Relaxed point defects in SrNb2Se4 (Pbcm)

Each is one defect in a periodic cell, named by the atoms that it adds and removes. Nearby atoms may have rearranged, and its site needn't be the most stable one. Unless it was free, the lattice is the bulk crystal's, which may come from another functional.

One interstitial Nb atom (Nb33Se64Sr16, charge +1), loosely relaxed in r2SCAN+rVV10:
113
Lattice="0 0 -14.0731 12.2124 0 -7.0366 0 -15.4817 0" pbc="T T T"
Nb 11.223 -11.596 -19.38
Se 9.207 -10.005 -19.288
Se 9.225 -5.548 -19.321
Sr 11.054 -0.015 -19.294
Se 6.215 -10.058 -17.571
Se 12.205 -5.51 -17.558
Se 12.194 -2.221 -17.569
Nb 8.288 -11.793 -17.529
Nb 10.133 -3.869 -17.545
Se 9.14 -14.533 -16.938
Se 9.135 -9.946 -15.869
Sr 4.988 -7.715 -15.872
Se 3.126 -13.281 -15.812
Nb 5.096 -11.617 -15.816
Nb 11.24 -11.498 -15.786
Sr 11.074 -7.682 -15.815
Se 9.078 -5.539 -15.801
Nb 7.1 -3.895 -15.799
Se 3.12 -2.225 -15.802
Se 9.118 -2.231 -15.779
Sr 6.768 -0.131 -15.765
Nb 9.719 -13.474 -14.875
Nb 2.074 -11.604 -14.074
Se 0.031 -9.93 -14.083
Se 6.067 -9.912 -14.083
Se 12.211 -5.514 -14.056
Se 12.195 -2.211 -14.051
Se 6.192 -13.231 -14.04
Nb 8.19 -11.465 -14
Se 6.083 -5.562 -14.04
Se 0.002 -5.52 -14.042
Nb 4.026 -3.911 -14.035
Nb 10.138 -3.88 -14.048
Se 6.067 -2.301 -13.976
Se 0.003 -2.22 -14.033
Se 3.029 -13.253 -12.3
Se 9.165 -13.292 -12.284
Nb 5.1 -11.599 -12.308
Nb 11.213 -11.595 -12.278
Se 3.128 -9.939 -12.323
Se 9.288 -9.862 -12.265
Sr 7.229 -7.75 -12.295
Sr 1.148 -7.737 -12.316
Se 9.223 -5.559 -12.284
Se 3.097 -5.545 -12.258
Nb 1.033 -3.887 -12.279
Nb 7.146 -3.927 -12.265
Se 2.997 -2.223 -12.29
Se 9.088 -2.232 -12.286
Sr 11.113 -0.124 -12.19
Sr 4.961 -0.023 -12.225
Nb 2.073 -11.566 -10.557
Nb 8.173 -11.548 -10.567
Se 0.022 -9.896 -10.592
Se 0.033 -13.184 -10.538
Se 6.124 -13.227 -10.531
Se 6.103 -9.932 -10.54
Se 6.104 -5.533 -10.511
Nb 4.055 -3.867 -10.52
Nb 10.163 -3.879 -10.527
Se 6.122 -2.229 -10.53
Sr 1.113 -15.475 -8.818
Sr 7.272 -15.467 -8.778
Se 3.102 -13.242 -8.797
Se 9.21 -13.209 -8.826
Nb 5.071 -11.57 -8.782
Nb 11.196 -11.567 -8.796
Se 3.005 -9.922 -8.775
Se 9.13 -9.886 -8.809
Sr 4.955 -7.686 -8.77
Sr 11.106 -7.676 -8.788
Se 2.987 -5.51 -8.769
Se 9.109 -5.53 -8.77
Nb 7.152 -3.861 -8.771
Nb 1.028 -3.842 -8.768
Se 3.103 -2.189 -8.771
Se 9.222 -2.207 -8.771
Se 6.12 -13.242 -7.05
Nb 8.147 -11.542 -7.094
Se 0.008 -13.308 -6.969
Nb 2.061 -11.59 -7.026
Se 0.035 -9.911 -6.985
Se 6.08 -9.928 -7.008
Se 6.11 -5.53 -7.027
Nb 4.059 -3.864 -7.017
Nb 10.164 -3.877 -7.009
Se 6.126 -2.227 -7.02
Se 9.169 -13.205 -5.485
Se 3.011 -13.28 -5.278
Nb 5.08 -11.635 -5.277
Se 3.127 -9.954 -5.251
Sr 7.267 -7.764 -5.27
Se 3.103 -5.539 -5.279
Nb 1.037 -3.884 -5.26
Nb 7.152 -3.911 -5.272
Se 9.104 -2.233 -5.259
Sr 4.982 -0.044 -5.314
Sr 1.154 -7.731 -5.248
Se 3.002 -2.223 -5.248
Se 0.012 -13.257 -3.485
Se 6.093 -13.277 -3.519
Nb 2.073 -11.622 -3.508
Se 0.047 -9.945 -3.496
Se 0.014 -5.514 -3.495
Se 6.102 -5.548 -3.52
Nb 4.035 -3.907 -3.497
Se 6.078 -2.286 -3.542
Se 0.024 -2.245 -3.47
Se 3.042 -9.961 -1.764
Se 2.983 -5.564 -1.734
Nb 1.046 -3.867 -1.715
Sr 1.154 -0.001 -1.716
Se 0.019 -13.252 -0.01

One interstitial Nb atom (Nb33Se64Sr16, charge +3), loosely relaxed in r2SCAN+rVV10:
113
Lattice="0 0 -14.0731 12.2124 0 -7.0366 0 -15.4817 0" pbc="T T T"
Se 9.259 -5.524 -19.372
Sr 11.142 -0.023 -19.353
Se 9.129 -13.29 -19.308
Nb 11.201 -11.648 -19.345
Se 9.239 -10 -19.347
Se 9.169 -2.212 -19.332
Se 6.12 -13.27 -17.55
Nb 8.149 -11.596 -17.566
Nb 10.19 -3.907 -17.581
Se 6.15 -2.231 -17.574
Sr 4.925 -7.696 -16.128
Se 9.093 -9.794 -15.852
Sr 11.257 -7.698 -15.862
Se 3.134 -13.241 -15.811
Se 9.195 -13.17 -15.764
Nb 5.101 -11.552 -15.85
Nb 11.176 -11.538 -15.807
Se 9.093 -5.682 -15.817
Nb 7.182 -3.915 -15.843
Se 9.244 -2.286 -15.795
Se 3.144 -2.236 -15.813
Sr 7.302 -0.006 -15.807
Se 6.236 -5.701 -14.164
Se 6.154 -13.153 -14.068
Se 12.173 -13.223 -14.057
Nb 2.059 -11.593 -14.081
Se 6.152 -9.796 -14.122
Nb 10.168 -4.005 -14.069
Nb 4.104 -3.945 -14.09
Se 6.152 -2.307 -14.062
Se 12.197 -2.28 -14.053
Nb 8.182 -11.459 -14.044
Nb 8.276 -8.035 -13.923
Sr 1.007 -7.764 -12.36
Se 9.147 -5.795 -12.368
Sr 4.983 -0.024 -12.353
Se 3.05 -13.22 -12.312
Se 9.096 -13.181 -12.32
Nb 11.15 -11.556 -12.309
Nb 5.107 -11.536 -12.304
Se 3.069 -9.924 -12.3
Se 3.056 -5.559 -12.318
Nb 7.146 -4.017 -12.329
Nb 1.038 -3.88 -12.334
Se 9.112 -2.371 -12.336
Se 3.052 -2.269 -12.342
Sr 10.989 -0.052 -12.315
Se 9.174 -9.768 -12.238
Sr 5.178 -7.677 -12.241
Se 6.11 -13.218 -10.568
Se 12.189 -13.247 -10.581
Se 0.012 -9.97 -10.568
Se 0.041 -5.512 -10.57
Nb 10.163 -3.982 -10.576
Nb 4.088 -3.909 -10.555
Se 6.145 -2.269 -10.609
Se 12.194 -2.269 -10.588
Se 0.001 -13.252 -10.504
Nb 2.061 -11.602 -10.533
Nb 8.155 -11.556 -10.544
Se 6.122 -9.915 -10.489
Se 6.145 -5.567 -10.465
Se 0.022 -2.233 -10.549
Se 9.244 -2.233 -8.857
Se 3.104 -13.259 -8.791
Se 9.205 -13.262 -8.818
Nb 5.074 -11.595 -8.784
Nb 11.175 -11.602 -8.805
Se 3.015 -9.941 -8.775
Sr 11.057 -7.716 -8.833
Se 3.026 -5.542 -8.794
Se 9.111 -5.539 -8.761
Nb 1.064 -3.873 -8.792
Nb 7.169 -3.859 -8.791
Se 3.133 -2.221 -8.813
Sr 7.247 -0.006 -8.827
Se 9.115 -9.957 -8.74
Sr 1.146 -0.003 -8.732
Sr 4.993 -7.714 -8.537
Se 6.111 -13.292 -7.044
Nb 2.051 -11.613 -7.027
Nb 8.174 -11.649 -7.02
Se 6.131 -10.01 -6.988
Se 12.194 -9.977 -7.046
Se 0.021 -9.934 -7.014
Se 0.072 -5.563 -7.037
Se 6.165 -5.491 -7.004
Nb 4.086 -3.874 -7.037
Nb 10.193 -3.857 -7.05
Se 6.141 -2.209 -7.037
Se 2.991 -13.302 -5.268
Nb 5.076 -11.67 -5.271
Se 3.129 -9.984 -5.268
Sr 7.349 -7.761 -5.291
Se 3.153 -5.557 -5.283
Nb 1.068 -3.924 -5.274
Nb 7.2 -3.862 -5.277
Se 3.015 -2.235 -5.276
Sr 4.992 -0.048 -5.257
Sr 1.18 -7.775 -5.25
Se 6.114 -9.97 -3.578
Se 6.161 -5.506 -3.575
Nb 2.057 -11.617 -3.513
Se 0.019 -9.956 -3.499
Se 0.043 -5.559 -3.516
Nb 4.088 -3.885 -3.519
Sr 1.172 -15.471 -1.834
Se 3.005 -9.935 -1.764
Se 3.002 -5.539 -1.778
Nb 1.054 -3.865 -1.773
Se 0.024 -13.271 -0.021
Se 0.009 -5.512 -0.032
Se 0.037 -2.207 -0.023

One interstitial Nb atom (Nb33Se64Sr16, charge -1), relaxed in r2SCAN+rVV10:
113
Lattice="0 0 -14.0731 12.2124 0 -7.0366 0 -15.4817 0" pbc="T T T"
Se 12.195 -2.243 -21.09
Nb 11.18 -11.65 -19.367
Se 9.207 -9.983 -19.372
Se 9.196 -5.569 -19.361
Sr 11.038 -0.056 -19.334
Nb 8.163 -11.67 -17.618
Se 12.206 -9.981 -17.603
Se 6.099 -5.556 -17.582
Se 12.201 -5.548 -17.592
Nb 10.143 -3.89 -17.601
Se 12.201 -2.246 -17.605
Se 9.282 -13.41 -15.968
Nb 11.203 -11.664 -15.868
Se 9.186 -2.187 -15.879
Sr 7.201 -15.471 -15.846
Se 3.146 -13.336 -15.806
Nb 5.098 -11.652 -15.836
Se 9.138 -10.001 -15.806
Sr 4.973 -7.766 -15.808
Sr 11.063 -7.711 -15.831
Se 9.09 -5.513 -15.819
Nb 7.122 -3.848 -15.842
Nb 8.104 -11.889 -14.208
Se 5.99 -13.401 -14.074
Se 0 -13.308 -14.055
Nb 2.065 -11.657 -14.081
Se 6.217 -10.032 -14.065
Se 12.187 -10.006 -14.092
Se 6.083 -5.494 -14.084
Se 12.167 -5.505 -14.076
Nb 4.022 -3.879 -14.082
Nb 10.135 -3.802 -14.092
Se 6.044 -2.19 -14.108
Nb 9.622 -9.945 -13.149
Se 9.141 -13.415 -12.387
Se 3.011 -13.296 -12.306
Nb 11.268 -11.809 -12.327
Nb 5.095 -11.663 -12.329
Se 3.132 -9.976 -12.34
Sr 1.127 -7.798 -12.328
Sr 7.173 -7.658 -12.294
Se 3.091 -5.557 -12.317
Se 9.102 -5.343 -12.349
Nb 1.019 -3.914 -12.316
Nb 7.069 -3.791 -12.323
Se 2.963 -2.227 -12.323
Se 9.057 -2.126 -12.333
Sr 4.948 -0.055 -12.256
Sr 11.138 -0.075 -12.308
Se 10.028 -8.105 -11.637
Nb 8.257 -11.625 -10.748
Se 0.031 -13.288 -10.595
Se 6.181 -13.263 -10.59
Nb 2.064 -11.618 -10.573
Se 6.195 -9.967 -10.626
Se 6.089 -5.48 -10.554
Nb 4.022 -3.873 -10.554
Nb 10.134 -3.806 -10.567
Se 12.177 -5.474 -10.536
Se 6.064 -2.197 -10.514
Se 9.203 -13.276 -8.88
Se 9.142 -10.015 -8.884
Sr 1.171 -0.005 -8.865
Sr 7.241 -15.453 -8.797
Se 3.144 -13.282 -8.833
Nb 11.2 -11.669 -8.8
Nb 5.101 -11.6 -8.844
Se 3.009 -9.963 -8.799
Sr 11.059 -7.768 -8.823
Sr 4.98 -7.749 -8.844
Se 2.984 -5.553 -8.805
Se 9.112 -5.505 -8.834
Nb 1.025 -3.872 -8.8
Nb 7.14 -3.848 -8.79
Se 3.094 -2.229 -8.781
Se 9.2 -2.183 -8.773
Se 0.046 -13.362 -7.103
Se 6.106 -13.268 -7.076
Nb 2.061 -11.667 -7.055
Nb 8.164 -11.634 -7.088
Se 6.112 -9.973 -7.065
Se 6.103 -5.552 -7.062
Se 0.019 -2.21 -7.056
Se 12.199 -5.547 -7.05
Nb 4.038 -3.908 -7.034
Nb 10.144 -3.886 -7.039
Se 6.094 -2.247 -7.031
Se 3.033 -13.339 -5.323
Se 9.104 -13.301 -5.336
Nb 5.066 -11.647 -5.307
Se 3.071 -9.996 -5.274
Sr 7.22 -7.798 -5.295
Se 3.054 -5.584 -5.286
Nb 1.02 -3.887 -5.279
Nb 7.125 -3.922 -5.282
Se 3 -2.244 -5.284
Se 9.079 -2.246 -5.286
Sr 4.989 -0.054 -5.308
Sr 0.957 -7.779 -5.222
Se 6.104 -13.296 -3.556
Nb 2.116 -11.729 -3.514
Se 0.103 -10.139 -3.51
Se 6.11 -9.997 -3.529
Nb 4.037 -3.913 -3.532
Se 0.022 -2.21 -3.506
Se 6.085 -2.248 -3.545
Se 0.055 -13.417 -3.441
Se 3.034 -10.012 -1.774
Se 2.981 -5.557 -1.765
Se 3.101 -2.234 -1.786
Nb 1.029 -3.86 -1.749
Sr 1.168 -0.023 -1.67
Se 0.01 -9.999 -0.017

One interstitial Nb atom (Nb33Se64Sr16, charge -3), relaxed in r2SCAN+rVV10:
113
Lattice="0 0 -14.0731 12.2124 0 -7.0366 0 -15.4817 0" pbc="T T T"
Sr 11.07 -0.044 -19.429
Nb 11.192 -11.694 -19.302
Se 9.28 -5.532 -19.342
Se 9.079 -13.32 -19.213
Se 9.228 -10.016 -19.175
Nb 10.261 -3.788 -17.636
Se 6.185 -2.172 -17.616
Se 6.059 -13.309 -17.542
Se 6.065 -10.05 -17.536
Se 6.183 -5.475 -17.542
Nb 8.141 -11.647 -17.425
Nb 11.442 -11.715 -16.009
Sr 11.066 -7.694 -16.012
Se 3.103 -5.518 -15.855
Se 9.253 -5.324 -15.855
Se 3.157 -2.181 -15.86
Se 9.327 -2.087 -15.86
Sr 7.357 -15.341 -15.812
Nb 4.952 -11.656 -15.786
Sr 5.077 -7.8 -15.79
Nb 7.241 -3.763 -15.839
Se 8.203 -8.265 -15.658
Se 9.26 -13.105 -15.616
Nb 9.37 -10.413 -15.001
Se 5.76 -13.524 -14.098
Nb 1.993 -11.652 -14.062
Se 12.049 -9.948 -14.125
Se 6.185 -5.452 -14.132
Nb 4.13 -3.841 -14.1
Nb 10.257 -3.786 -14.077
Se 0.068 -2.244 -14.101
Se 6.184 -2.164 -14.057
Se 5.894 -10.087 -13.952
Nb 7.729 -11.882 -13.792
Sr 7.335 -7.801 -12.583
Sr 1.196 -7.785 -12.373
Se 3.188 -5.556 -12.364
Se 9.286 -5.52 -12.361
Nb 1.11 -3.906 -12.356
Se 2.89 -13.398 -12.311
Nb 4.924 -11.766 -12.271
Nb 11.128 -11.674 -12.295
Se 9.106 -10.088 -12.265
Se 3.058 -10.028 -12.284
Nb 7.214 -3.88 -12.328
Se 3.054 -2.251 -12.327
Se 9.165 -2.199 -12.299
Sr 11.134 -0.03 -12.338
Sr 4.946 -0.082 -12.195
Se 9.057 -13.444 -12.146
Se 0.056 -13.471 -10.667
Nb 2.027 -11.681 -10.555
Se 6.05 -10.014 -10.579
Se 12.136 -9.954 -10.59
Se 0.053 -9.945 -10.62
Se 6.197 -5.567 -10.588
Se 0.079 -5.499 -10.594
Nb 4.136 -3.903 -10.575
Nb 10.229 -3.88 -10.57
Se 0.121 -2.197 -10.614
Se 6.023 -13.327 -10.461
Se 12.157 -13.282 -10.536
Nb 8.085 -11.695 -10.459
Se 6.189 -2.254 -10.547
Sr 1.181 -15.45 -8.807
Sr 7.268 -15.467 -8.772
Nb 11.117 -11.596 -8.805
Se 2.99 -9.945 -8.787
Sr 5.066 -7.775 -8.792
Sr 11.078 -7.767 -8.796
Se 3.074 -5.553 -8.821
Se 9.172 -5.539 -8.82
Nb 1.122 -3.851 -8.827
Nb 7.202 -3.892 -8.792
Se 3.193 -2.219 -8.816
Se 9.261 -2.219 -8.812
Se 3.105 -13.265 -8.732
Se 9.188 -13.289 -8.685
Nb 5.056 -11.599 -8.743
Se 9.046 -9.956 -8.744
Se 12.149 -13.279 -7.076
Se 0.05 -5.515 -7.093
Nb 10.224 -3.887 -7.062
Se 0.019 -13.318 -7.025
Se 6.099 -13.275 -6.994
Nb 2.001 -11.602 -7.021
Se 12.154 -9.993 -7.009
Se 6.192 -5.572 -7.017
Nb 4.129 -3.908 -7.049
Se 0.125 -2.207 -7.044
Se 6.161 -2.242 -7.031
Nb 8.155 -11.633 -6.94
Se 6.106 -9.964 -6.943
Sr 1.127 -7.799 -5.36
Se 2.947 -13.291 -5.267
Se 3.08 -9.961 -5.26
Se 3.169 -5.568 -5.274
Nb 1.108 -3.913 -5.299
Nb 7.201 -3.892 -5.275
Se 3.066 -2.244 -5.314
Se 9.144 -2.217 -5.337
Sr 4.97 0 -5.254
Nb 5.021 -11.666 -5.239
Sr 7.336 -7.823 -5.025
Se 0.076 -2.238 -3.553
Nb 1.975 -11.605 -3.525
Se 0.066 -5.551 -3.532
Nb 4.127 -3.852 -3.533
Sr 1.119 -15.475 -1.767
Se 2.993 -13.275 -1.796
Nb 1.115 -3.869 -1.789
Se 2.935 -9.942 -1.739
Se 0.071 -5.545 -0.049

One interstitial Nb atom (Nb33Se64Sr16, charge +2, atomic moments summing to 2.4 μB), loosely relaxed in r2SCAN+rVV10:
113
Lattice="0 0 -14.0731 12.2124 0 -7.0366 0 -15.4817 0" pbc="T T T"
Nb 11.2 -11.651 -19.351
Se 9.248 -9.987 -19.356
Se 9.254 -5.527 -19.371
Sr 11.133 -0.019 -19.355
Se 9.127 -13.292 -19.314
Se 9.163 -2.214 -19.328
Nb 8.165 -11.588 -17.575
Nb 10.189 -3.907 -17.579
Se 6.151 -2.233 -17.567
Se 6.131 -13.263 -17.547
Sr 4.943 -7.708 -16.082
Sr 11.307 -7.71 -15.863
Se 3.138 -13.247 -15.818
Se 9.208 -13.198 -15.789
Nb 5.096 -11.554 -15.84
Nb 11.195 -11.568 -15.802
Se 9.145 -9.824 -15.832
Se 9.118 -5.674 -15.802
Nb 7.181 -3.915 -15.835
Se 9.239 -2.28 -15.799
Se 3.139 -2.231 -15.82
Sr 7.299 0.001 -15.798
Se 6.138 -13.181 -14.071
Se 12.194 -13.249 -14.058
Nb 2.06 -11.6 -14.085
Nb 8.176 -11.519 -14.062
Se 6.128 -9.819 -14.086
Se 6.201 -5.667 -14.133
Nb 10.172 -3.973 -14.054
Nb 4.089 -3.934 -14.088
Se 6.142 -2.297 -14.062
Se 12.208 -2.265 -14.054
Nb 8.252 -7.897 -14.035
Sr 0.999 -7.778 -12.371
Se 9.149 -5.732 -12.356
Se 3.043 -13.238 -12.314
Se 9.093 -13.209 -12.33
Nb 5.104 -11.562 -12.298
Nb 11.15 -11.572 -12.337
Se 3.069 -9.936 -12.3
Se 9.164 -9.805 -12.3
Se 3.047 -5.557 -12.32
Nb 7.147 -3.988 -12.314
Nb 1.033 -3.881 -12.335
Se 3.045 -2.265 -12.335
Se 9.108 -2.328 -12.329
Sr 4.983 -0.02 -12.342
Sr 11.012 -0.037 -12.313
Sr 5.144 -7.683 -12.221
Se 6.113 -13.234 -10.562
Se 12.192 -13.248 -10.582
Nb 8.142 -11.566 -10.564
Se 0.019 -9.985 -10.566
Se 0.038 -5.513 -10.573
Nb 10.161 -3.955 -10.577
Nb 4.084 -3.91 -10.551
Se 6.134 -2.258 -10.592
Se 12.201 -2.256 -10.582
Se 0.009 -13.265 -10.517
Nb 2.068 -11.615 -10.533
Se 6.121 -9.916 -10.494
Se 6.151 -5.56 -10.466
Se 0.019 -2.234 -10.549
Sr 11.045 -7.726 -8.851
Sr 7.245 -15.476 -8.817
Se 3.119 -13.272 -8.788
Se 9.205 -13.265 -8.825
Nb 5.08 -11.598 -8.781
Nb 11.171 -11.605 -8.809
Se 9.108 -9.96 -8.766
Se 3.02 -9.944 -8.778
Se 3.025 -5.548 -8.792
Se 9.114 -5.528 -8.768
Nb 1.06 -3.875 -8.79
Nb 7.167 -3.852 -8.784
Se 3.129 -2.227 -8.809
Se 9.24 -2.222 -8.843
Sr 1.151 -15.478 -8.749
Sr 4.998 -7.725 -8.534
Se 12.194 -9.981 -7.055
Se 6.116 -13.292 -7.036
Nb 2.063 -11.622 -7.027
Nb 8.177 -11.645 -7.025
Se 6.136 -10.006 -6.988
Se 0.036 -9.944 -7.02
Se 0.057 -5.552 -7.024
Se 6.165 -5.495 -7.002
Nb 4.085 -3.878 -7.034
Nb 10.188 -3.855 -7.046
Se 6.137 -2.209 -7.027
Se 3.003 -13.304 -5.264
Nb 5.08 -11.664 -5.267
Se 3.132 -9.979 -5.271
Sr 7.344 -7.771 -5.282
Se 3.145 -5.557 -5.28
Nb 1.067 -3.913 -5.272
Nb 7.195 -3.867 -5.269
Se 3.023 -2.232 -5.274
Sr 1.169 -7.782 -5.243
Sr 5 -0.037 -5.245
Se 6.119 -9.966 -3.565
Se 6.159 -5.516 -3.563
Nb 2.06 -11.616 -3.517
Se 0.003 -9.966 -3.517
Se 0.034 -5.548 -3.517
Nb 4.088 -3.887 -3.517
Sr 1.168 -15.459 -1.827
Se 3.003 -9.931 -1.764
Se 3.002 -5.543 -1.779
Nb 1.054 -3.862 -1.771
Se 0.019 -13.274 -0.025
Se 0.002 -5.515 -0.036
Se 0.033 -2.205 -0.022

One interstitial Nb atom (Nb33Se64Sr16, charge -2, atomic moments summing to 0.8 μB), loosely relaxed in r2SCAN+rVV10:
113
Lattice="0 0 -14.0731 12.2124 0 -7.0366 0 -15.4817 0" pbc="T T T"
Sr 11.069 -0.059 -19.44
Nb 11.179 -11.691 -19.315
Se 9.278 -5.533 -19.344
Se 9.079 -13.321 -19.227
Se 9.232 -9.996 -19.202
Se 6.065 -10.047 -17.557
Nb 10.259 -3.794 -17.637
Se 6.182 -2.176 -17.616
Se 6.07 -13.295 -17.55
Nb 8.161 -11.637 -17.471
Se 6.178 -5.479 -17.546
Nb 11.439 -11.725 -16.028
Sr 11.07 -7.666 -16.019
Se 3.102 -5.522 -15.853
Se 9.247 -5.331 -15.854
Se 3.159 -2.186 -15.861
Se 9.324 -2.098 -15.86
Sr 7.36 -15.354 -15.821
Nb 4.977 -11.644 -15.796
Sr 5.082 -7.794 -15.79
Nb 7.235 -3.77 -15.841
Se 8.189 -8.274 -15.693
Se 9.251 -13.086 -15.631
Nb 9.377 -10.377 -15.022
Se 5.809 -13.492 -14.094
Se 12.197 -13.323 -14.061
Nb 2.006 -11.652 -14.062
Se 11.992 -9.964 -14.115
Se 6.181 -5.455 -14.129
Nb 4.129 -3.842 -14.1
Nb 10.255 -3.792 -14.076
Se 0.068 -2.245 -14.106
Se 6.185 -2.167 -14.061
Se 5.928 -10.102 -13.938
Nb 7.808 -11.886 -13.71
Sr 7.324 -7.782 -12.558
Sr 1.207 -7.777 -12.381
Se 3.189 -5.551 -12.363
Se 9.285 -5.52 -12.36
Nb 1.112 -3.901 -12.36
Se 2.907 -13.396 -12.314
Nb 4.939 -11.764 -12.257
Nb 11.084 -11.689 -12.275
Se 3.068 -10.03 -12.284
Nb 7.213 -3.88 -12.328
Se 3.056 -2.244 -12.329
Se 9.164 -2.201 -12.301
Sr 11.149 -0.055 -12.326
Se 9.109 -10.061 -12.228
Sr 4.962 -0.083 -12.209
Se 9.059 -13.472 -12.09
Se 0.059 -13.473 -10.684
Nb 2.034 -11.684 -10.556
Se 6.047 -10.012 -10.566
Se 12.134 -9.965 -10.59
Se 0.053 -9.947 -10.627
Se 6.194 -5.563 -10.585
Se 0.083 -5.497 -10.602
Nb 4.134 -3.898 -10.576
Nb 10.228 -3.881 -10.57
Se 0.117 -2.198 -10.616
Se 12.162 -13.283 -10.528
Se 6.188 -2.252 -10.548
Se 6.019 -13.328 -10.448
Nb 8.085 -11.691 -10.439
Sr 1.176 -15.461 -8.808
Sr 7.27 -15.477 -8.767
Nb 11.123 -11.599 -8.796
Se 2.974 -9.952 -8.783
Sr 5.047 -7.765 -8.791
Sr 11.078 -7.761 -8.794
Se 3.069 -5.549 -8.825
Se 9.169 -5.538 -8.82
Nb 1.119 -3.851 -8.83
Nb 7.201 -3.889 -8.793
Se 3.19 -2.218 -8.816
Se 9.262 -2.219 -8.812
Se 3.095 -13.265 -8.727
Se 9.187 -13.285 -8.667
Nb 5.047 -11.599 -8.737
Se 9.051 -9.956 -8.729
Se 12.16 -13.28 -7.075
Se 0.051 -5.518 -7.095
Nb 4.124 -3.909 -7.051
Nb 10.223 -3.887 -7.062
Se 6.092 -13.276 -6.994
Nb 1.974 -11.612 -7.025
Se 12.167 -9.993 -7.012
Se 6.188 -5.57 -7.022
Se 0.123 -2.212 -7.045
Se 6.157 -2.243 -7.031
Nb 8.144 -11.628 -6.935
Se 6.094 -9.961 -6.947
Sr 1.118 -7.791 -5.358
Se 2.94 -13.29 -5.269
Se 3.063 -9.97 -5.269
Se 3.167 -5.571 -5.277
Nb 1.106 -3.916 -5.299
Nb 7.198 -3.894 -5.276
Se 3.063 -2.246 -5.314
Se 9.14 -2.22 -5.335
Sr 4.965 -0.007 -5.252
Nb 5.016 -11.664 -5.248
Sr 7.325 -7.806 -5.056
Nb 1.98 -11.608 -3.521
Se 0.065 -5.553 -3.531
Nb 4.125 -3.857 -3.534
Se 0.079 -2.243 -3.547
Sr 1.134 -15.479 -1.765
Se 3.016 -13.272 -1.792
Nb 1.116 -3.873 -1.788
Se 2.949 -9.944 -1.738
Se 0.069 -5.544 -0.047

One interstitial Se atom (Nb32Se65Sr16, charge +2), relaxed in r2SCAN+rVV10:
113
Lattice="0 0 -14.0731 12.2124 0 -7.0366 0 -15.4817 0" pbc="T T T"
Se 12.195 -9.957 -21.096
Nb 11.166 -11.632 -19.352
Se 9.239 -5.535 -19.352
Se 9.202 -9.976 -19.347
Sr 11.082 -0.043 -19.349
Se 12.2 -13.259 -17.587
Nb 8.165 -11.629 -17.601
Se 12.196 -9.959 -17.603
Se 6.133 -5.519 -17.596
Nb 10.172 -3.865 -17.587
Se 9.29 -13.395 -15.977
Se 9.143 -9.85 -15.968
Nb 5.007 -11.588 -15.907
Nb 11.148 -11.596 -15.863
Sr 4.934 -7.675 -15.902
Sr 7.241 -0.038 -15.853
Sr 11.132 -7.662 -15.822
Se 9.122 -5.526 -15.835
Nb 7.161 -3.862 -15.831
Se 3.133 -2.201 -15.832
Se 9.23 -2.213 -15.823
Nb 8.323 -11.643 -14.414
Se 5.981 -13.318 -14.191
Se 6.027 -9.936 -14.172
Se 12.205 -13.267 -14.096
Nb 2.021 -11.613 -14.059
Se 12.198 -9.962 -14.079
Se 6.121 -5.537 -14.088
Nb 4.072 -3.879 -14.071
Nb 10.18 -3.881 -14.068
Se 0.018 -2.218 -14.066
Se 6.133 -2.239 -14.063
Se 2.839 -13.401 -12.316
Se 9.235 -13.325 -12.308
Nb 4.7 -11.653 -12.316
Se 7.13 -11.643 -12.318
Nb 11.236 -11.635 -12.315
Se 2.973 -9.871 -12.314
Se 9.294 -9.939 -12.304
Sr 7.221 -7.753 -12.318
Sr 1.041 -7.69 -12.314
Se 9.233 -5.559 -12.315
Se 3.113 -5.549 -12.316
Nb 1.056 -3.884 -12.313
Nb 7.165 -3.91 -12.312
Se 3.015 -2.23 -12.317
Se 9.123 -2.231 -12.316
Sr 4.971 -0.071 -12.313
Sr 11.157 -0.093 -12.313
Nb 2.026 -11.613 -10.576
Nb 4.072 -3.879 -10.557
Nb 10.18 -3.881 -10.559
Se 0.019 -2.218 -10.564
Se 6.134 -2.238 -10.566
Se 12.208 -13.271 -10.533
Se 12.199 -9.96 -10.548
Se 6.039 -9.934 -10.457
Se 0.016 -5.496 -10.545
Se 6.122 -5.536 -10.543
Se 5.989 -13.317 -10.44
Nb 8.321 -11.642 -10.22
Se 3.068 -13.256 -8.783
Nb 11.158 -11.597 -8.768
Se 2.968 -9.939 -8.787
Sr 11.131 -7.663 -8.805
Se 3.002 -5.511 -8.8
Se 9.123 -5.525 -8.798
Nb 7.163 -3.861 -8.795
Nb 1.057 -3.844 -8.796
Se 3.133 -2.202 -8.799
Se 9.231 -2.212 -8.807
Sr 1.139 -0.009 -8.812
Sr 7.245 -0.035 -8.776
Nb 5.01 -11.591 -8.726
Se 9.148 -9.86 -8.654
Sr 4.933 -7.675 -8.729
Se 9.29 -13.384 -8.645
Se 6.085 -13.276 -7.027
Se 12.2 -13.261 -7.039
Nb 2.029 -11.613 -7.039
Nb 8.162 -11.628 -7.023
Se 6.092 -9.965 -7.005
Se 0.034 -5.514 -7.038
Se 6.134 -5.519 -7.037
Nb 4.072 -3.875 -7.036
Nb 10.173 -3.865 -7.04
Se 0.027 -2.232 -7.037
Se 6.127 -2.232 -7.028
Se 2.984 -13.282 -5.278
Se 9.104 -13.293 -5.276
Nb 5.056 -11.637 -5.28
Se 3.092 -9.966 -5.278
Sr 1.139 -7.752 -5.279
Sr 7.273 -7.739 -5.281
Se 3.127 -5.548 -5.28
Nb 1.062 -3.891 -5.276
Nb 7.167 -3.892 -5.278
Se 3.014 -2.227 -5.281
Se 9.116 -2.218 -5.28
Sr 4.959 -0.052 -5.276
Se 6.093 -9.964 -3.552
Se 6.084 -13.273 -3.526
Nb 2.027 -11.611 -3.519
Se 0.033 -5.514 -3.519
Nb 4.072 -3.875 -3.519
Se 0.027 -2.231 -3.52
Se 6.127 -2.232 -3.53
Se 3.067 -13.257 -1.77
Se 2.963 -9.934 -1.77
Se 3.003 -5.511 -1.762
Nb 1.058 -3.844 -1.758
Sr 1.14 -0.009 -1.746
Se 0.017 -5.496 -0.013
